Relaxed structures from a DFT study of GeI4 adsorbed on bare Cu(111)

They can include metastable forms and reference structures, such as a clean host or a free molecule. Learned potentials proposed many of the starting structures, and made any amorphous part.

The free adsorbate (GeI4), relaxed in r2SCAN+rVV10:
5
GeI4
Ge 0 0 0
I -0.188 1.896 -1.637
I -1.339 0.534 2.057
I 2.409 -0.325 0.629
I -0.882 -2.105 -1.05

A slab (Cu64GeI4), relaxed in r2SCAN+rVV10 with the first 32 atoms held:
69
Lattice="10.07 0 0 -5.035 8.7209 0 0 0 27" pbc="T T F"
Cu 0 1.454 5
Cu 2.518 1.454 5
Cu 5.035 1.454 5
Cu 7.553 1.454 5
Cu -1.259 3.634 5
Cu 1.259 3.634 5
Cu 3.776 3.634 5
Cu 6.294 3.634 5
Cu -2.518 5.814 5
Cu 0 5.814 5
Cu 2.518 5.814 5
Cu 5.035 5.814 5
Cu -3.776 7.994 5
Cu -1.259 7.994 5
Cu 1.259 7.994 5
Cu 3.776 7.994 5
Cu 1.259 0.727 7.056
Cu 3.776 0.727 7.056
Cu 6.294 0.727 7.056
Cu 8.811 0.727 7.056
Cu 0 2.907 7.056
Cu 2.518 2.907 7.056
Cu 5.035 2.907 7.056
Cu 7.553 2.907 7.056
Cu -1.259 5.087 7.056
Cu 1.259 5.087 7.056
Cu 3.776 5.087 7.056
Cu 6.294 5.087 7.056
Cu -2.518 7.267 7.056
Cu 0 7.267 7.056
Cu 2.518 7.267 7.056
Cu 5.035 7.267 7.056
Cu 2.495 0.026 9.094
Cu 5.02 0.034 9.1
Cu 7.518 0.019 9.1
Cu 10.031 0.014 9.096
Cu 1.237 2.204 9.113
Cu 3.751 2.196 9.105
Cu 8.776 2.201 9.108
Cu -0.024 4.383 9.097
Cu 2.494 4.365 9.111
Cu 5.009 4.372 9.12
Cu 7.532 4.377 9.124
Cu -1.3 6.534 9.096
Cu 6.269 6.548 9.09
Cu 1.227 6.564 9.093
Cu 3.76 6.565 9.115
Cu 6.265 2.203 9.155
Cu -0.037 1.464 11.108
Cu -1.276 3.645 11.141
Cu 1.226 3.646 11.145
Cu 2.48 5.831 11.083
Cu 4.964 5.848 11.146
Cu -0.035 5.856 11.149
Cu -3.823 8.018 11.096
Cu -1.308 8.012 11.082
Cu 2.45 1.442 11.159
Cu 4.995 1.481 11.156
Cu 7.531 1.49 11.166
Cu 3.734 3.653 11.157
Cu 6.275 3.663 11.183
Cu -2.552 5.865 11.16
Cu 1.213 8.01 11.163
Cu 3.749 8.022 11.152
Ge -0.307 7.423 13.188
I 3.676 2.078 13.418
I 6.198 5.344 13.404
I 0.191 4.499 13.492
I 2.502 8.691 13.478

A slab (Cu64GeI4), relaxed in r2SCAN+rVV10 with the first 32 atoms held:
69
Lattice="10.07 0 0 -5.035 8.7209 0 0 0 27" pbc="T T F"
Cu 0 1.45 5
Cu 2.52 1.45 5
Cu 5.04 1.45 5
Cu 7.55 1.45 5
Cu -1.26 3.63 5
Cu 1.26 3.63 5
Cu 3.78 3.63 5
Cu 6.29 3.63 5
Cu -2.52 5.81 5
Cu 0 5.81 5
Cu 2.52 5.81 5
Cu 5.04 5.81 5
Cu -3.78 7.99 5
Cu -1.26 7.99 5
Cu 1.26 7.99 5
Cu 3.78 7.99 5
Cu 1.26 0.73 7.06
Cu 3.78 0.73 7.06
Cu 6.29 0.73 7.06
Cu 8.81 0.73 7.06
Cu 0 2.91 7.06
Cu 2.52 2.91 7.06
Cu 5.04 2.91 7.06
Cu 7.55 2.91 7.06
Cu -1.26 5.09 7.06
Cu 1.26 5.09 7.06
Cu 3.78 5.09 7.06
Cu 6.29 5.09 7.06
Cu -2.52 7.27 7.06
Cu 0 7.27 7.06
Cu 2.52 7.27 7.06
Cu 5.04 7.27 7.06
Cu -0.016 0.027 9.126
Cu 2.465 0.02 9.098
Cu 5.032 0.021 9.098
Cu 7.514 0.025 9.127
Cu 1.238 2.203 9.106
Cu 3.751 2.193 9.096
Cu 6.264 2.205 9.104
Cu 8.784 2.193 9.109
Cu -0.018 4.386 9.117
Cu 2.475 4.384 9.115
Cu 5.022 4.386 9.117
Cu 7.513 4.386 9.113
Cu -1.287 6.55 9.112
Cu 1.23 6.565 9.101
Cu 3.75 6.551 9.112
Cu 6.267 6.564 9.101
Cu -1.304 3.67 11.098
Cu 3.737 3.664 11.083
Cu 2.495 5.83 11.149
Cu -1.298 8.021 11.07
Cu 3.738 8.029 11.106
Cu -0.052 1.482 11.162
Cu 2.495 1.478 11.165
Cu 4.98 1.48 11.168
Cu 7.53 1.48 11.157
Cu 1.212 3.667 11.16
Cu 6.258 3.663 11.159
Cu -2.546 5.836 11.163
Cu -0.055 5.833 11.168
Cu 4.981 5.825 11.154
Cu -3.819 8.018 11.168
Cu 1.225 8.017 11.168
Ge 3.751 0.443 13.175
I 1.271 6.504 13.421
I 6.148 6.525 13.422
I 1.24 2.177 13.473
I 6.278 2.161 13.476

A slab (Cu64GeI4), relaxed in rev-vdW-DF2 with the first 32 atoms held:
69
Lattice="10.204 0 0 -5.102 8.8369 0 0 0 27.3591" pbc="T T F"
Cu 0 1.473 5.066
Cu 2.551 1.473 5.066
Cu 5.102 1.473 5.066
Cu 7.653 1.473 5.066
Cu -1.276 3.682 5.066
Cu 1.276 3.682 5.066
Cu 3.826 3.682 5.066
Cu 6.378 3.682 5.066
Cu -2.551 5.891 5.066
Cu 0 5.891 5.066
Cu 2.551 5.891 5.066
Cu 5.102 5.891 5.066
Cu -3.826 8.1 5.066
Cu -1.276 8.1 5.066
Cu 1.276 8.1 5.066
Cu 3.826 8.1 5.066
Cu 1.276 0.737 7.15
Cu 3.826 0.737 7.15
Cu 6.378 0.737 7.15
Cu 8.928 0.737 7.15
Cu 0 2.946 7.15
Cu 2.551 2.946 7.15
Cu 5.102 2.946 7.15
Cu 7.653 2.946 7.15
Cu -1.276 5.155 7.15
Cu 1.276 5.155 7.15
Cu 3.826 5.155 7.15
Cu 6.378 5.155 7.15
Cu -2.551 7.364 7.15
Cu 0 7.364 7.15
Cu 2.552 7.364 7.15
Cu 5.102 7.364 7.15
Cu 2.519 0.013 9.218
Cu 5.065 0.033 9.205
Cu 7.634 0.002 9.196
Cu 10.164 0.01 9.243
Cu -1.275 2.244 9.231
Cu 1.251 2.21 9.216
Cu 3.8 2.216 9.244
Cu 6.351 2.231 9.211
Cu -0.033 4.434 9.211
Cu 2.543 4.439 9.235
Cu 5.081 4.435 9.229
Cu 7.618 4.425 9.24
Cu -1.306 6.632 9.215
Cu 1.238 6.622 9.225
Cu 3.796 6.646 9.218
Cu 6.353 6.65 9.266
Cu 7.671 1.504 11.222
Cu 1.242 3.697 11.225
Cu -1.304 8.115 11.248
Cu 1.189 8.1 11.228
Cu -0.041 1.502 11.326
Cu 2.537 1.501 11.287
Cu 5.08 1.451 11.332
Cu -1.308 3.68 11.313
Cu 3.779 3.705 11.288
Cu 6.345 3.695 11.302
Cu -2.61 5.919 11.303
Cu -0.028 5.912 11.302
Cu 2.486 5.892 11.297
Cu 5.052 5.915 11.284
Cu -3.861 8.106 11.31
Cu 3.765 8.128 11.313
Ge 6.821 0.509 13.242
I 1.349 0.784 13.546
I -1.295 5.189 13.541
I 5.042 3.026 13.63
I 3.456 6.7 13.639

A slab (Cu64GeI4), relaxed in vdW-DF2 with the first 32 atoms held:
69
Lattice="10.6168 0 0 -5.3084 9.1944 0 0 0 28.4661" pbc="T T F"
Cu 0 1.533 5.271
Cu 2.655 1.533 5.271
Cu 5.308 1.533 5.271
Cu 7.963 1.533 5.271
Cu -1.327 3.831 5.271
Cu 1.327 3.831 5.271
Cu 3.981 3.831 5.271
Cu 6.636 3.831 5.271
Cu -2.655 6.13 5.271
Cu 0 6.13 5.271
Cu 2.655 6.13 5.271
Cu 5.308 6.13 5.271
Cu -3.981 8.428 5.271
Cu -1.327 8.428 5.271
Cu 1.327 8.428 5.271
Cu 3.981 8.428 5.271
Cu 1.327 0.766 7.439
Cu 3.981 0.766 7.439
Cu 6.636 0.766 7.439
Cu 9.289 0.766 7.439
Cu 0 3.065 7.439
Cu 2.655 3.065 7.439
Cu 5.308 3.065 7.439
Cu 7.963 3.065 7.439
Cu -1.327 5.363 7.439
Cu 1.327 5.363 7.439
Cu 3.981 5.363 7.439
Cu 6.636 5.363 7.439
Cu -2.655 7.662 7.439
Cu 0 7.662 7.439
Cu 2.655 7.662 7.439
Cu 5.308 7.662 7.439
Cu 2.626 0.011 9.586
Cu 5.291 0.019 9.555
Cu 10.585 0.003 9.62
Cu -1.317 2.33 9.613
Cu 1.308 2.289 9.586
Cu 3.957 2.299 9.625
Cu 6.621 2.312 9.583
Cu -0.03 4.61 9.577
Cu 2.666 4.626 9.613
Cu 5.295 4.591 9.58
Cu 7.937 4.597 9.615
Cu -3.975 6.918 9.62
Cu -1.343 6.889 9.583
Cu 1.295 6.891 9.617
Cu 3.954 6.91 9.582
Cu 2.646 9.193 9.569
Cu 8.006 1.555 11.713
Cu 1.319 3.847 11.652
Cu 6.61 3.834 11.739
Cu 5.292 6.14 11.66
Cu -1.338 8.44 11.666
Cu 3.945 8.426 11.748
Cu 1.24 8.456 11.716
Cu 5.281 1.488 11.76
Cu -0.035 1.559 11.787
Cu 2.649 1.555 11.751
Cu -1.347 3.812 11.778
Cu 3.944 3.842 11.755
Cu 0.001 6.15 11.752
Cu 2.621 6.127 11.777
Cu -2.703 6.153 11.757
Cu -4.006 8.399 11.768
Ge 6.965 0.743 13.821
I 1.403 0.748 14.119
I -1.308 5.423 14.112
I 5.19 3.443 14.261
I 3.123 7.168 14.325

The free adsorbate (GeI4), relaxed in rev-vdW-DF2:
5
GeI4
Ge -0.001 0 0
I -0.19 1.914 -1.652
I -1.352 0.54 2.077
I 2.432 -0.329 0.635
I -0.89 -2.126 -1.06

The free adsorbate (GeI4), relaxed in vdW-DF2:
5
GeI4
Ge -0.002 -0.001 0.001
I -0.192 1.971 -1.697
I -1.395 0.556 2.136
I 2.503 -0.337 0.648
I -0.915 -2.189 -1.088
